Computed properties of Co2Al2PbSi (Imma)

This crystal was derived from CoAlGe (P4/nmm; itself a constructed crystal) by replacing 50% of the Ge by Si in an ordered pattern, then replacing Ge by Pb.

Method
r2SCAN: meta-GGA DFT (our DFT code), gave the structure
HSE06: hybrid DFT (our DFT code), relaxed for itself
PBEsol: plane-wave DFT (our DFT code), relaxed for itself

Computing times, on virtual CPUs of a shared AMD EPYC server
Method | k-points | One run
r2SCAN (our DFT code) | 6×6×6 | 3.6 min on 1 CPU
PBEsol (our DFT code) | 6×6×6 | 1.7 min on 1 CPU
r2SCAN+rVV10 (our DFT code) | 6×6×6 | 2 min on 1 CPU
HSE06 (our DFT code) | 6×6×6 | 88 s on 12 CPUs
HISS (our DFT code) | 6×6×6 | 1.7 min on 12 CPUs
PBEsol+DMFT (w2dynamics) | 6×6×6 | not given
One run is the wall time to compute the 12-atom cell from scratch, at fixed geometry with those k-points, plus any analysis of its bands, orbitals and charges, which differs between methods. DMFT's k-points and times are for primitive cells, which can have fewer atoms, and one run covers its bands and all the iterations of its loop.

r2SCAN tends to overstate a metal's moments. HSE06 tends to make a metal's bands too wide and its moments too large, so a GGA is often nearer to measurement. Bulk Co2Al2PbSi was computed with parallel spins. At its relaxed geometry under PBEsol, the lower of two antiparallel starts ends within 15 meV per magnetic atom, so the true order is left open. That test may not hold for r2SCAN, which finds much larger moments.

Structure
data_Co2Al2PbSi
_symmetry_space_group_name_H-M 'Imma'
_symmetry_Int_Tables_number 74
_cell_length_a 5.704
_cell_length_b 5.721
_cell_length_c 11.365
_cell_angle_alpha 90
_cell_angle_beta 90
_cell_angle_gamma 90
loop_
_atom_site_label
_atom_site_fract_x
_atom_site_fract_y
_atom_site_fract_z
Al1 0 0.25 0.1392
Al2 0 0.25 0.6131
Co1 0.2553 0 0
Si1 0 0.25 0.379
Pb1 0 0.75 0.1526

Properties
Formation energy (eV/atom): r2SCAN gives −0.093, HSE06 gives −0.083, PBEsol gives −0.173
Spin moment per atom (μB): r2SCAN gives 0.19, HSE06 gives 0.22, PBEsol gives 0.16
Volume per atom (Å³): r2SCAN gives 15.45, HSE06 gives 15.45, PBEsol gives 15.21
Bulk modulus (GPa): PBEsol gives 116

It has no band gap in r2SCAN. It has none in HSE06 or HISS either. GAM in the program VASP disagrees on the formation energy, giving 0.111 eV/atom. Dynamical mean-field theory (PBEsol+DMFT in w2dynamics; U = 7.3 eV and J = 0.88 eV on Co d) describes the paramagnet at 600 K. Such results depend on U and J. The paramagnet is a Fermi liquid. It has a mass enhancement of 1.5 and no large unscreened d moment.

Stability
At 0 K, r2SCAN finds no imaginary vibration at the zone centre.